Relaxed structures from a DFT study of the coincidence interface of Cu(111) with two sheets of 2H-MoS2

They can include metastable forms and reference structures, such as a clean host or a free molecule. Learned potentials proposed many of the starting structures, and made any amorphous part.

A periodic cell (Cu115Mo24S48), relaxed in r2SCAN+rVV10 with the first 31 atoms held:
187
Lattice="-10.0695 4.3602 0 1.2587 -10.9005 0 0 0 24.2559" pbc="T T T"
Cu -3.867 -6.249 1.011
Cu -1.295 -6.197 1.013
Cu -5.196 -4.066 1.013
Cu -2.63 -4.005 0.972
Cu -0.069 -3.954 1.011
Cu -3.955 -1.813 1.011
Cu -1.4 -1.753 1.013
Cu -2.592 -8.386 1.097
Cu -6.427 -6.23 1.105
Cu -8.875 -1.821 1.105
Cu -6.444 -1.848 1.097
Cu -7.648 0.377 1.121
Cu -5.175 0.359 1.121
Cu -2.659 0.396 1.105
Cu -6.396 2.51 1.121
Cu -8.925 2.579 1.097
Cu 1.123 -10.513 1.157
Cu -0.073 -8.362 1.157
Cu -7.682 -4.041 1.157
S -2.63 -4.005 22.943
S -2.003 -9.454 23.05
S -7.036 -7.278 23.05
S -3.887 -6.867 23
S -0.782 -6.521 22.999
S -5.734 -4.348 22.999
S -7.663 -1.824 23.05
S -4.481 -1.486 23
S -1.376 -1.146 22.999
S -9.593 0.698 23
S -8.924 -4.732 23.058
S -6.407 1.082 23.067
Cu -3.882 -4.739 3.037
Cu -1.37 -4.722 3.037
Cu -2.64 -2.555 3.037
Cu -1.364 -9.083 3.145
Cu -7.677 -6.909 3.145
Cu -5.137 -6.908 3.106
Cu -2.612 -6.896 3.077
Cu -0.103 -6.895 3.121
Cu -6.397 -4.749 3.121
Cu -7.661 -2.563 3.145
Cu -5.144 -2.575 3.077
Cu -0.136 -2.544 3.077
Cu -8.933 -0.364 3.106
Cu -6.406 -0.385 3.131
Cu -3.891 -0.383 3.106
Cu -1.391 -0.372 3.121
Cu -7.677 1.815 3.131
Cu -5.137 1.815 3.131
Cu -8.924 -4.732 3.182
Cu -2.639 -5.442 5.14
Cu -3.871 -3.279 5.14
Cu -1.382 -3.294 5.14
Cu -0.12 -9.827 5.17
Cu -3.892 -7.618 5.153
Cu -1.383 -7.619 5.152
Cu -7.655 -5.461 5.17
Cu -5.132 -5.448 5.155
Cu -0.13 -5.449 5.155
Cu -8.927 -3.268 5.17
Cu -6.384 -3.278 5.152
Cu -7.665 -1.1 5.158
Cu -5.128 -1.107 5.153
Cu -2.63 -1.117 5.155
Cu -0.125 -1.118 5.152
Cu -8.941 1.069 5.153
Cu -6.407 1.082 5.162
Cu -3.888 1.083 5.158
Cu -7.667 3.262 5.158
Cu 1.14 -10.57 7.171
Cu -2.653 -8.335 7.188
Cu -0.132 -8.348 7.171
Cu -6.397 -6.187 7.197
Cu -3.895 -6.163 7.247
Cu -1.405 -6.161 7.217
Cu -7.641 -3.998 7.171
Cu -5.111 -3.988 7.217
Cu -0.13 -4.021 7.247
Cu -1.376 -1.866 7.217
Cu -8.928 -1.816 7.197
Cu -6.369 -1.821 7.188
Cu -3.867 -1.831 7.247
Cu -7.667 0.34 7.2
Cu -2.637 0.347 7.197
Cu -5.133 0.361 7.2
Cu -8.939 2.501 7.188
Cu -6.419 2.545 7.2
Cu -2.63 -4.005 7.272
Cu -8.924 -4.732 9.115
Cu -1.417 -9.061 9.175
Cu -7.67 -6.967 9.175
Cu -0.16 -6.868 9.204
Cu -6.345 -4.714 9.204
Cu -7.615 -2.528 9.175
Cu -6.385 -0.369 9.222
Cu -1.387 -0.434 9.204
Cu -7.674 1.788 9.222
Cu -5.161 1.826 9.222
Cu -5.142 -6.908 9.282
Cu -2.641 -6.895 9.328
Cu -5.128 -2.551 9.328
Cu -0.123 -2.569 9.328
Cu -8.93 -0.369 9.282
Cu -3.889 -0.378 9.282
Cu -3.874 -4.732 9.382
Cu -1.379 -4.718 9.382
Cu -2.639 -2.565 9.382
Cu -0.175 -9.846 11.03
Cu -7.61 -5.498 11.03
Cu -8.917 -3.211 11.03
Cu -7.654 -1.073 11.238
Cu -6.407 1.082 11.218
Cu -3.917 1.078 11.238
Cu -7.648 3.24 11.238
Cu -3.859 -7.7 11.349
Cu -1.314 -7.673 11.331
Cu -6.465 -3.311 11.331
Cu -5.216 -1.094 11.349
Cu -0.112 -1.031 11.331
Cu -8.886 1.139 11.349
Cu -5.148 -5.527 11.395
Cu -0.054 -5.424 11.395
Cu -2.69 -1.064 11.395
Cu -2.589 -5.497 11.461
Cu -3.943 -3.296 11.461
Cu -1.359 -3.223 11.461
Cu -8.924 -4.732 12.767
S -3.691 -8.701 13.692
S -0.664 -8.29 13.723
S -5.546 -6.149 13.72
S -7.325 -3.565 13.723
S -9.385 -1.098 13.72
S -6.166 -0.739 13.692
S -3.029 -0.408 13.72
S -8.103 1.784 13.692
S -9.972 4.201 13.723
S -2.44 -5.781 13.767
S -4.264 -3.282 13.767
S -1.188 -2.952 13.767
Mo -2.022 -9.465 15.297
Mo -7.017 -7.288 15.297
Mo -3.895 -6.904 15.314
Mo -0.761 -6.529 15.338
Mo -8.924 -4.732 15.332
Mo -5.751 -4.363 15.338
Mo -7.663 -1.803 15.297
Mo -4.508 -1.461 15.314
Mo -1.38 -1.124 15.338
Mo -9.558 0.709 15.314
Mo -6.407 1.082 15.271
Mo -2.63 -4.005 15.37
S -3.694 -8.739 16.849
S -6.199 -0.717 16.849
S -8.068 1.801 16.849
S -0.541 -8.38 16.859
S -8.697 -6.548 16.859
S -5.573 -6.193 16.874
S -2.436 -5.837 16.907
S -7.464 -3.627 16.859
S -4.314 -3.257 16.907
S -1.141 -2.921 16.907
S -9.334 -1.099 16.874
S -3.054 -0.363 16.874
S -2.63 -4.005 19.825
S -2.006 -9.442 19.9
S -7.045 -7.286 19.9
S -3.91 -6.93 19.87
S -0.729 -6.566 19.872
S -8.924 -4.732 19.914
S -5.799 -4.372 19.872
S -7.651 -1.828 19.9
S -4.524 -1.435 19.87
S -1.364 -1.078 19.872
S -9.527 0.709 19.87
S -6.407 1.082 19.906
Mo -5.571 -6.183 21.434
Mo -2.428 -5.818 21.39
Mo -4.302 -3.274 21.39
Mo -1.162 -2.923 21.39
Mo -9.344 -1.103 21.434
Mo -3.046 -0.37 21.434
Mo -3.685 -8.724 21.456
Mo -0.538 -8.362 21.461
Mo -8.714 -6.555 21.461
Mo -7.45 -3.639 21.461
Mo -6.19 -0.732 21.456
Mo -8.086 1.801 21.456

A periodic cell (Cu115Mo24S48), relaxed in r2SCAN+rVV10 with the first 31 atoms held:
187
Lattice="-10.0695 4.3602 0 1.2587 -10.9005 0 0 0 24.2559" pbc="T T T"
Cu -3.868 -6.248 1.011
Cu -1.297 -6.196 1.013
Cu -5.197 -4.065 1.013
Cu -2.632 -4.005 0.972
Cu -0.071 -3.954 1.011
Cu -3.956 -1.812 1.011
Cu -1.401 -1.753 1.013
Cu -2.593 -8.386 1.097
Cu -6.429 -6.23 1.105
Cu -8.876 -1.82 1.105
Cu -6.445 -1.848 1.097
Cu -7.65 0.377 1.121
Cu -5.176 0.36 1.121
Cu -2.66 0.396 1.105
Cu -6.398 2.51 1.121
Cu -8.927 2.58 1.097
Cu 1.121 -10.512 1.157
Cu -0.075 -8.361 1.157
Cu -7.684 -4.041 1.157
S -2.632 -4.005 22.943
S -2.005 -9.454 23.05
S -7.037 -7.277 23.05
S -3.888 -6.867 23
S -0.783 -6.52 22.999
S -5.735 -4.348 22.999
S -7.665 -1.823 23.05
S -4.483 -1.486 23
S -1.377 -1.146 22.999
S -9.595 0.699 23
S -8.925 -4.731 23.058
S -6.408 1.082 23.067
Cu -3.861 -4.745 3.032
Cu -1.348 -4.724 3.036
Cu -2.626 -2.558 3.038
Cu -7.665 -6.912 3.139
Cu -5.117 -6.915 3.095
Cu -2.589 -6.902 3.077
Cu -0.088 -6.904 3.133
Cu -6.382 -4.759 3.119
Cu -7.65 -2.58 3.148
Cu -5.131 -2.587 3.079
Cu -0.124 -2.543 3.073
Cu -8.918 -0.374 3.107
Cu -6.397 -0.4 3.125
Cu -3.883 -0.391 3.109
Cu -1.382 -0.372 3.123
Cu -7.664 1.809 3.117
Cu -5.122 1.806 3.124
Cu -1.354 -9.087 3.153
Cu -8.913 -4.738 3.191
Cu -3.844 -7.636 5.137
Cu -5.086 -5.465 5.132
Cu -2.575 -5.448 5.129
Cu -3.836 -3.298 5.136
Cu -1.346 -3.293 5.139
Cu -0.1 -1.114 5.147
Cu -8.912 1.061 5.132
Cu -6.383 1.058 5.134
Cu -7.63 3.252 5.13
Cu -0.103 -9.829 5.185
Cu -1.348 -7.632 5.183
Cu -7.628 -5.473 5.172
Cu -0.089 -5.468 5.171
Cu -8.901 -3.291 5.2
Cu -6.358 -3.309 5.161
Cu -7.643 -1.138 5.154
Cu -5.115 -1.132 5.155
Cu -2.609 -1.121 5.155
Cu -3.869 1.07 5.167
Cu -7.635 0.284 7.145
Cu -8.894 2.499 7.144
Cu -6.355 2.514 7.143
Cu 1.166 -10.558 7.18
Cu -2.595 -8.36 7.228
Cu -0.091 -8.369 7.236
Cu -6.335 -6.201 7.156
Cu -3.785 -6.17 7.176
Cu -7.61 -4.034 7.213
Cu -5.059 -4.031 7.212
Cu -0.072 -4.04 7.228
Cu -8.885 -1.859 7.249
Cu -6.35 -1.879 7.203
Cu -3.832 -1.855 7.226
Cu -1.337 -1.852 7.214
Cu -5.117 0.331 7.191
Cu -2.614 0.345 7.212
Cu -1.319 -6.187 7.273
Cu -2.559 -4.015 7.268
Cu -7.618 -6.947 9.11
Cu -4.983 -6.899 9.118
Cu -7.613 1.695 9.087
Cu -6.299 -4.769 9.217
Cu -8.892 -4.742 9.22
Cu -0.062 -2.608 9.245
Cu -6.355 -0.437 9.201
Cu -1.364 -0.39 9.222
Cu -5.102 1.793 9.23
Cu -1.334 -9.101 9.28
Cu -0.052 -6.922 9.348
Cu -7.6 -2.594 9.267
Cu -5.073 -2.6 9.282
Cu -8.873 -0.408 9.303
Cu -3.86 -0.403 9.251
Cu -2.536 -6.929 9.356
Cu -3.793 -4.755 9.362
Cu -1.302 -4.752 9.398
Cu -2.572 -2.577 9.357
Cu -7.45 3.153 10.871
Cu -7.603 -5.498 11.101
Cu -0.088 -1.116 11.129
Cu -6.316 1.01 11.184
Cu -0.032 -9.867 11.267
Cu -8.809 -3.321 11.322
Cu -6.364 -3.343 11.284
Cu -7.573 -1.108 11.286
Cu -5.125 -1.144 11.276
Cu -3.82 1.016 11.266
Cu -8.804 1.133 11.321
Cu -3.767 -7.751 11.356
Cu -1.232 -7.715 11.418
Cu -5.104 -5.58 11.355
Cu 0.022 -5.451 11.446
Cu -3.887 -3.332 11.433
Cu -1.313 -3.264 11.442
Cu -2.623 -1.106 11.352
Cu -2.546 -5.528 11.468
Cu -7.229 -7.167 12.752
S -3.828 -8.614 13.702
S -0.717 -8.247 13.721
S -5.609 -6.019 13.732
S 0.527 -5.395 13.746
S -7.618 -3.556 13.696
S -4.418 -3.204 13.737
S -6.344 -0.677 13.687
S -3.194 -0.319 13.702
S -8.258 1.758 13.731
S 1.07 -10.778 13.758
S -2.56 -5.723 13.773
S -1.315 -2.869 13.76
Mo -2.158 -9.379 15.288
Mo 0.978 -8.984 15.318
Mo -7.19 -7.193 15.334
Mo -4.023 -6.828 15.333
Mo -0.904 -6.473 15.346
Mo -5.926 -4.264 15.315
Mo 0.348 -3.588 15.344
Mo -7.822 -1.753 15.291
Mo -4.666 -1.387 15.294
Mo -1.542 -1.038 15.333
Mo -6.543 1.148 15.284
Mo -2.776 -3.927 15.352
S -6.348 -0.661 16.843
S 1.204 -10.821 16.867
S -3.83 -8.668 16.856
S -0.703 -8.305 16.877
S -5.726 -6.097 16.866
S -2.574 -5.749 16.91
S 0.591 -5.402 16.889
S -7.611 -3.553 16.864
S -4.469 -3.182 16.881
S -1.308 -2.836 16.907
S -3.218 -0.289 16.861
S -8.216 1.884 16.858
S -2.637 -4.002 19.825
S -2.011 -9.44 19.901
S -7.051 -7.282 19.901
S -3.916 -6.927 19.871
S -0.734 -6.563 19.873
S -8.929 -4.728 19.914
S -5.804 -4.368 19.873
S -7.656 -1.826 19.9
S -4.529 -1.432 19.871
S -1.37 -1.075 19.873
S -9.533 0.712 19.871
S -6.412 1.084 19.907
Mo -5.575 -6.18 21.434
Mo -2.432 -5.816 21.39
Mo -4.306 -3.272 21.391
Mo -1.166 -2.921 21.39
Mo -9.348 -1.101 21.434
Mo -3.05 -0.368 21.435
Mo -3.689 -8.722 21.456
Mo -0.542 -8.361 21.461
Mo -8.719 -6.551 21.462
Mo -7.455 -3.637 21.461
Mo -6.194 -0.73 21.456
Mo -8.09 1.802 21.455

A slab (Cu114Mo24S48), relaxed in r2SCAN+rVV10 with the first 31 atoms held:
186
Lattice="-10.0695 4.3602 0 1.2587 -10.9005 0 0 0 35.0658" pbc="T T F"
S -2.632 -4.004 15.845
S -3.888 -6.866 15.902
S -0.783 -6.52 15.901
S -5.735 -4.347 15.901
S -4.482 -1.485 15.902
S -1.377 -1.145 15.901
S -9.594 0.7 15.902
S -2.004 -9.453 15.952
S -7.037 -7.277 15.952
S -8.925 -4.731 15.96
S -7.664 -1.823 15.952
S -6.408 1.083 15.968
Cu -2.632 -4.004 18.13
Cu -3.868 -6.247 18.169
Cu -1.297 -6.196 18.171
Cu -5.197 -4.064 18.171
Cu -0.07 -3.953 18.169
Cu -3.956 -1.811 18.169
Cu -1.401 -1.752 18.171
Cu 1.121 -10.512 18.315
Cu -2.593 -8.385 18.255
Cu -0.074 -8.361 18.315
Cu -6.429 -6.229 18.263
Cu -7.683 -4.04 18.315
Cu -8.876 -1.82 18.263
Cu -6.445 -1.847 18.255
Cu -7.649 0.378 18.278
Cu -5.176 0.36 18.278
Cu -2.66 0.397 18.263
Cu -6.398 2.511 18.278
Cu -8.926 2.58 18.255
S -3.681 -8.727 6.538
S -0.534 -8.364 6.538
S -8.715 -6.548 6.538
S -5.569 -6.184 6.538
S -2.422 -5.821 6.539
S -7.456 -3.641 6.538
S -4.31 -3.277 6.539
S -1.163 -2.914 6.539
S -9.345 -1.097 6.538
S -6.198 -0.734 6.538
S -3.051 -0.371 6.538
S -8.086 1.809 6.538
Mo -2.002 -9.454 8.095
Mo -7.037 -7.274 8.095
Mo -3.891 -6.911 8.096
Mo -0.744 -6.548 8.096
Mo -8.925 -4.731 8.095
Mo -5.779 -4.367 8.096
Mo -2.632 -4.004 8.096
Mo -7.667 -1.824 8.095
Mo -4.52 -1.46 8.096
Mo -1.373 -1.097 8.096
Mo -9.554 0.719 8.096
Mo -6.408 1.083 8.096
S -3.68 -8.728 9.654
S -0.534 -8.365 9.654
S -8.715 -6.547 9.654
S -5.569 -6.184 9.654
S -2.422 -5.822 9.654
S -7.457 -3.64 9.654
S -4.311 -3.277 9.654
S -1.162 -2.914 9.654
S -9.345 -1.097 9.654
S -6.199 -0.734 9.654
S -3.051 -0.37 9.654
S -8.085 1.81 9.654
S -2.632 -4.004 12.72
S -2.006 -9.441 12.797
S -7.047 -7.284 12.797
S -3.911 -6.928 12.767
S -0.73 -6.565 12.768
S -8.925 -4.731 12.81
S -5.8 -4.37 12.768
S -7.653 -1.827 12.797
S -4.524 -1.434 12.767
S -1.365 -1.077 12.768
S -9.529 0.71 12.767
S -6.408 1.083 12.803
Mo -5.572 -6.181 14.333
Mo -2.429 -5.816 14.289
Mo -4.303 -3.273 14.289
Mo -1.163 -2.922 14.289
Mo -9.346 -1.102 14.333
Mo -3.047 -0.369 14.333
Mo -3.686 -8.723 14.354
Mo -0.538 -8.361 14.36
Mo -8.716 -6.553 14.36
Mo -7.452 -3.638 14.36
Mo -6.191 -0.731 14.354
Mo -8.087 1.802 14.354
Cu -2.607 -6.901 20.236
Cu -3.883 -4.74 20.192
Cu -1.369 -4.719 20.192
Cu -5.153 -2.576 20.236
Cu -2.644 -2.552 20.192
Cu -0.135 -2.534 20.236
Cu -1.363 -9.089 20.315
Cu -7.673 -6.904 20.315
Cu -5.132 -6.909 20.269
Cu -0.105 -6.897 20.289
Cu -6.4 -4.746 20.289
Cu -7.669 -2.56 20.315
Cu -8.935 -0.357 20.269
Cu -6.414 -0.383 20.292
Cu -3.897 -0.386 20.269
Cu -1.39 -0.369 20.289
Cu -7.674 1.822 20.292
Cu -5.135 1.811 20.292
Cu -8.925 -4.731 20.357
Cu -3.877 -7.634 22.318
Cu -1.375 -7.634 22.332
Cu -5.132 -5.453 22.314
Cu -2.628 -5.451 22.282
Cu -0.127 -5.445 22.314
Cu -6.404 -3.277 22.332
Cu -3.886 -3.284 22.282
Cu -1.381 -3.278 22.282
Cu -7.679 -1.09 22.334
Cu -5.152 -1.11 22.318
Cu -2.636 -1.114 22.314
Cu -0.116 -1.101 22.332
Cu -8.935 1.092 22.318
Cu -6.408 1.083 22.329
Cu -3.89 1.069 22.334
Cu -7.654 3.27 22.334
Cu -0.118 -9.829 22.361
Cu -7.655 -5.455 22.361
Cu -8.933 -3.269 22.361
Cu 1.149 -10.547 24.398
Cu -2.631 -8.371 24.382
Cu -0.119 -8.367 24.398
Cu -6.395 -6.181 24.389
Cu -3.882 -6.183 24.369
Cu -1.377 -6.181 24.372
Cu -7.667 -3.999 24.398
Cu -5.144 -4.002 24.372
Cu -2.632 -4.004 24.356
Cu -0.12 -3.997 24.369
Cu -8.935 -1.815 24.389
Cu -6.414 -1.821 24.382
Cu -3.893 -1.832 24.369
Cu -1.373 -1.829 24.372
Cu -5.152 0.349 24.381
Cu -2.635 0.343 24.389
Cu -7.671 0.362 24.381
Cu -8.92 2.54 24.382
Cu -6.4 2.537 24.381
Cu -1.374 -9.098 26.438
Cu -7.66 -6.909 26.438
Cu -5.142 -6.911 26.432
Cu -2.63 -6.914 26.427
Cu -0.118 -6.91 26.434
Cu -8.925 -4.731 26.443
Cu -6.405 -4.728 26.434
Cu -3.888 -4.731 26.42
Cu -1.374 -4.729 26.42
Cu -5.153 -2.55 26.427
Cu -2.633 -2.552 26.42
Cu -7.671 -2.546 26.438
Cu -0.112 -2.548 26.427
Cu -8.928 -0.364 26.432
Cu -6.412 -0.369 26.435
Cu -3.894 -0.376 26.432
Cu -1.372 -0.374 26.434
Cu -7.663 1.813 26.435
Cu -5.148 1.805 26.435
Cu -0.114 -9.82 28.477
Cu -3.888 -7.639 28.472
Cu -1.374 -7.639 28.472
Cu -7.664 -5.456 28.477
Cu -5.146 -5.456 28.468
Cu -2.631 -5.457 28.462
Cu -0.117 -5.455 28.468
Cu -8.927 -3.276 28.477
Cu -6.408 -3.275 28.472
Cu -3.89 -3.278 28.462
Cu -1.373 -3.277 28.462
Cu -7.67 -1.095 28.475
Cu -5.151 -1.099 28.472
Cu -2.632 -1.101 28.468
Cu -0.112 -1.098 28.472
Cu -8.925 1.085 28.472
Cu -6.408 1.083 28.476
Cu -3.891 1.079 28.475
Cu -7.662 3.265 28.475

A slab (Cu114Mo24S48), relaxed in r2SCAN+rVV10 with the first 31 atoms held:
186
Lattice="-10.0695 4.3602 0 1.2587 -10.9005 0 0 0 35.4171" pbc="T T F"
S -3.888 -6.867 18.308
S -0.783 -6.52 18.307
S -5.735 -4.348 18.307
S -2.632 -4.005 18.252
S -4.483 -1.486 18.308
S -1.377 -1.146 18.307
S -9.595 0.699 18.308
S -2.005 -9.454 18.358
S -7.037 -7.277 18.358
S -8.925 -4.731 18.367
S -7.665 -1.823 18.358
S -6.408 1.082 18.375
Cu -2.632 -4.005 20.537
Cu -3.868 -6.248 20.576
Cu -1.297 -6.196 20.577
Cu -5.197 -4.065 20.577
Cu -0.071 -3.954 20.576
Cu -3.956 -1.812 20.576
Cu -1.401 -1.753 20.577
Cu 1.121 -10.512 20.721
Cu -2.593 -8.386 20.661
Cu -0.075 -8.361 20.721
Cu -6.429 -6.23 20.669
Cu -7.684 -4.041 20.721
Cu -8.876 -1.82 20.669
Cu -6.445 -1.848 20.661
Cu -7.65 0.377 20.685
Cu -5.176 0.36 20.685
Cu -2.66 0.396 20.669
Cu -6.398 2.51 20.685
Cu -8.927 2.58 20.661
Cu 0.15 -9.962 6.233
Cu -7.418 -5.599 6.224
Cu -6.144 0.936 6.19
Cu -3.63 0.924 6.228
Cu -7.402 3.121 6.227
Cu -8.646 -3.408 6.327
Cu -6.178 -3.424 6.316
Cu -7.398 -1.209 6.307
Cu -4.922 -1.238 6.267
Cu 0.134 -1.2 6.376
Cu -2.421 -1.209 6.481
Cu -8.634 1.004 6.515
Cu -3.624 -7.857 6.578
Cu -1.065 -7.82 6.587
Cu -4.934 -5.648 6.58
Cu -2.372 -5.627 6.645
Cu 0.188 -5.563 6.618
Cu -3.699 -3.423 6.618
Cu -1.135 -3.373 6.629
S -3.671 -8.703 8.94
S -0.537 -8.345 8.943
S -8.702 -6.555 8.935
S -5.538 -6.166 8.942
S -7.441 -3.635 8.939
S -6.183 -0.738 8.943
S -3.028 -0.378 8.94
S -8.085 1.791 8.938
S -2.407 -5.808 8.982
S -4.273 -3.277 8.959
S -1.149 -2.93 8.97
S -9.349 -1.103 8.962
Mo -1.991 -9.45 10.509
Mo -7.023 -7.274 10.504
Mo -3.88 -6.905 10.531
Mo -0.732 -6.549 10.541
Mo -8.912 -4.73 10.505
Mo -5.764 -4.362 10.519
Mo -7.652 -1.825 10.516
Mo -4.502 -1.456 10.516
Mo -1.355 -1.094 10.52
Mo -9.541 0.716 10.533
Mo -6.397 1.084 10.506
Mo -2.617 -4 10.55
S -3.67 -8.734 12.07
S -0.519 -8.378 12.074
S -8.694 -6.542 12.065
S -5.567 -6.181 12.074
S -2.412 -5.825 12.102
S -7.449 -3.642 12.069
S -4.307 -3.267 12.086
S -1.142 -2.903 12.094
S -9.322 -1.101 12.089
S -6.185 -0.728 12.068
S -3.036 -0.364 12.07
S -8.064 1.817 12.069
S -2.632 -4.004 15.128
S -2.006 -9.441 15.205
S -7.047 -7.285 15.205
S -3.911 -6.929 15.174
S -0.73 -6.565 15.176
S -8.925 -4.731 15.218
S -5.8 -4.371 15.176
S -7.652 -1.828 15.205
S -4.524 -1.435 15.174
S -1.364 -1.077 15.176
S -9.529 0.71 15.174
S -6.407 1.082 15.211
Mo -5.572 -6.182 16.741
Mo -2.429 -5.817 16.696
Mo -4.303 -3.274 16.697
Mo -1.163 -2.923 16.697
Mo -9.345 -1.103 16.74
Mo -3.047 -0.369 16.741
Mo -3.686 -8.723 16.762
Mo -0.538 -8.362 16.768
Mo -8.715 -6.553 16.768
Mo -7.452 -3.639 16.768
Mo -6.191 -0.732 16.762
Mo -8.087 1.802 16.762
Cu -2.608 -6.903 22.642
Cu -3.883 -4.741 22.597
Cu -1.369 -4.72 22.597
Cu -5.154 -2.576 22.642
Cu -2.644 -2.553 22.597
Cu -0.134 -2.534 22.642
Cu -1.364 -9.09 22.721
Cu -7.672 -6.904 22.721
Cu -5.132 -6.909 22.675
Cu -0.106 -6.897 22.695
Cu -6.4 -4.746 22.695
Cu -7.67 -2.559 22.721
Cu -8.936 -0.357 22.675
Cu -6.415 -0.383 22.699
Cu -3.898 -0.387 22.675
Cu -1.39 -0.37 22.695
Cu -7.673 1.821 22.699
Cu -5.135 1.809 22.699
Cu -8.925 -4.731 22.764
Cu -3.878 -7.634 24.723
Cu -1.374 -7.635 24.737
Cu -5.133 -5.453 24.718
Cu -2.628 -5.451 24.685
Cu -0.127 -5.446 24.718
Cu -6.405 -3.278 24.737
Cu -3.887 -3.284 24.685
Cu -1.38 -3.277 24.685
Cu -7.679 -1.091 24.74
Cu -5.153 -1.111 24.723
Cu -2.636 -1.114 24.719
Cu -0.116 -1.1 24.737
Cu -8.935 1.092 24.723
Cu -6.408 1.083 24.735
Cu -3.89 1.068 24.74
Cu -7.655 3.27 24.74
Cu -0.118 -9.829 24.767
Cu -7.656 -5.455 24.768
Cu -8.933 -3.27 24.767
Cu -2.632 -4.005 26.749
Cu 1.149 -10.548 26.8
Cu -2.632 -8.372 26.781
Cu -0.12 -8.368 26.8
Cu -6.395 -6.181 26.79
Cu -3.882 -6.184 26.765
Cu -1.378 -6.182 26.77
Cu -7.667 -3.998 26.801
Cu -5.145 -4.002 26.769
Cu -0.12 -3.997 26.766
Cu -8.936 -1.814 26.789
Cu -6.415 -1.821 26.782
Cu -3.894 -1.833 26.765
Cu -1.373 -1.83 26.77
Cu -5.152 0.348 26.78
Cu -2.636 0.342 26.79
Cu -7.671 0.363 26.78
Cu -8.92 2.54 26.782
Cu -6.4 2.536 26.78
Cu -1.376 -9.098 28.828
Cu -7.66 -6.91 28.828
Cu -5.141 -6.91 28.818
Cu -2.631 -6.913 28.813
Cu -0.12 -6.909 28.823
Cu -8.926 -4.731 28.836
Cu -6.403 -4.728 28.824
Cu -3.887 -4.73 28.802
Cu -1.376 -4.728 28.803
Cu -5.152 -2.551 28.812
Cu -2.633 -2.554 28.802
Cu -7.672 -2.546 28.828
Cu -0.114 -2.549 28.813
Cu -8.931 -0.364 28.817
Cu -6.413 -0.37 28.821
Cu -3.895 -0.378 28.818
Cu -1.373 -0.376 28.824
Cu -7.664 1.812 28.821
Cu -5.149 1.805 28.82
